Relaxed structures from a DFT study of the aqueous cleavage of the Ge-H bond of GeH2(SiH3)-H (a cluster model of SiGe) by F⁻; 3 further explicit waters

They can include metastable forms and fragments. Learned potentials proposed many of the starting structures.

The reactants' complex (1 F, 1 Ge, 12 H, 3 O and 1 Si atoms, charge -1, singlet), relaxed in B3LYP-D4 in a continuum of water:
18
pbc="F F F"
Si 1.677 0.548 -1.629
Ge -0.209 1.735 -0.768
H -0.322 3.112 -1.457
F -0.624 -1.528 1.483
O -2.711 -0.016 1.745
O -0.847 -2.647 -0.839
O 1.564 -0.279 2.085
H 1.669 0.601 -3.115
H 2.939 1.168 -1.146
H 1.656 -0.876 -1.212
H -0.079 1.973 0.749
H -1.517 0.961 -1.028
H -1.902 -0.593 1.64
H -2.646 0.621 1.018
H -0.016 -2.471 -1.304
H -0.735 -2.208 0.052
H 1.385 0.651 1.884
H 0.718 -0.752 1.844

The products' complex (1 F, 1 Ge, 12 H, 3 O and 1 Si atoms, charge -1, singlet), relaxed in B3LYP-D4 in a continuum of water:
18
pbc="F F F"
Si 0.154 0.372 -1.331
Ge 0.041 -0.98 0.627
H -0.505 2.591 1.215
F -1.363 -2.083 -0.665
O -3.65 -0.921 -0.957
O 1.34 -0.094 1.77
O 3.69 0.034 0.471
H 1.076 1.53 -1.168
H -1.191 0.906 -1.674
H 0.64 -0.433 -2.484
H -1.169 -0.846 1.569
H 0.799 -2.315 0.677
H -3.437 -0.017 -1.23
H -2.76 -1.365 -0.848
H 1.045 0.806 1.979
H 2.817 0.018 0.955
H 3.562 0.677 -0.242
H -1.09 2.119 1.336

A reactant or product on its own (1 Ge, 6 H and 1 Si atoms, singlet), relaxed in B3LYP-D4 in a continuum of water:
8
pbc="F F F"
Si -0.064 -1.006 -0.659
Ge 0.063 0.99 0.649
H -1.444 -1.201 -1.174
H 0.865 -0.924 -1.816
H 0.305 -2.189 0.162
H -0.323 2.22 -0.197
H 1.495 1.201 1.182
H -0.896 0.911 1.854
